Crystal record: RbAgSe (P4/nmm)

RbAgSe was built from RbNaSe (P4/nmm; itself a constructed crystal) by replacing Na by Ag.

VASP relaxed the cell in HSE06, with PBE PAW potentials (Se, Rb_sv, Ag), a 450 eV cutoff, Gaussian smearing of 0.02 eV, 25% exact exchange screened at 0.2 1/Å, and energies, forces and stresses corrected to twice the k-points along each axis by r2SCAN's change. A copy was also relaxed with r2SCAN (VASP).

Computing times, on virtual CPUs of a shared Intel Xeon server
Method | k-points | One run
HSE06 (VASP) | 4×4×2 | not given
r2SCAN (VASP) | 6×6×4 | not given
TASK (GPAW) | 6×6×4 | 2.2 min on 2 CPUs
CAM-B3LYP (VASP) | 3×3×2 | not given
One run is the wall time to compute the 6-atom cell from scratch, at fixed geometry with those k-points, plus any analysis of its bands, orbitals and charges, which differs between methods. Semilocal runs correct the energies, forces and stresses of HSE06 (VASP) for a coarse k-mesh, and a single run's time leaves them out.

A mobility here is the drift mobility that phonons alone allow, with no impurities, defects or alloy disorder; a Hall mobility can be 0.6 to 2 times that. It is from the Boltzmann equation at its own method's geometry, with bands fitted to a separate HSE06 run and spin–orbit coupling added. The phonons and couplings are PBEsol's, as the program for them takes no meta-GGA. The phonons are adjusted to match the speeds of sound and zone-centre vibrations of that method, and PBEsol's permittivity is lowered by a rule tuned to measured ones. In tests with r2SCAN the mobility was 0.7 to 1.2 times the highest measured one for the purest crystals (Si, Ge, GaAs and InP). Across 33 crystals this ratio was typically 1.3, as it was with PBEsol, and between 0.8 and 5 in four cases out of five. A change of under about 10% can be numerical. The HSE06 k-mesh is coarse, which can put its gap about 0.05 eV off.

{"space_group": "P4/nmm (No. 129, origin choice 1)", "abc_angstrom": [4.654, 4.654, 7.919], "angles": [90, 90, 90], "sites": [["Ag", "2a", 0, 0, 0], ["Se", "2c", 0, 0.5, 0.2], ["Rb", "2c", 0.5, 0, 0.3382]]}

Band gap (eV): HSE06 gives 1.39, r2SCAN gives 0.93
Formation energy (eV/atom): HSE06 gives −0.755, r2SCAN gives −0.778
Volume per atom (Å³): HSE06 gives 28.59, r2SCAN gives 28.28
Electron mobility at 300 K (mean over directions), in cm²/(V s): r2SCAN gives 139

In HSE06 the gap is nearly direct; the valence edge is mainly Se p and Ag d; the conduction edge is mainly Ag s and Se s. CAM-B3LYP typically makes a semiconductor's gap 2.5 eV too wide. The hybrid CAM-B3LYP in the program VASP disagrees on the band gap, giving 3.97 eV. TASK in the program GPAW disagrees on the band gap, giving 2.09 eV.

At 0 K, PBEsol in the program Quantum ESPRESSO finds no imaginary vibration at the zone centre.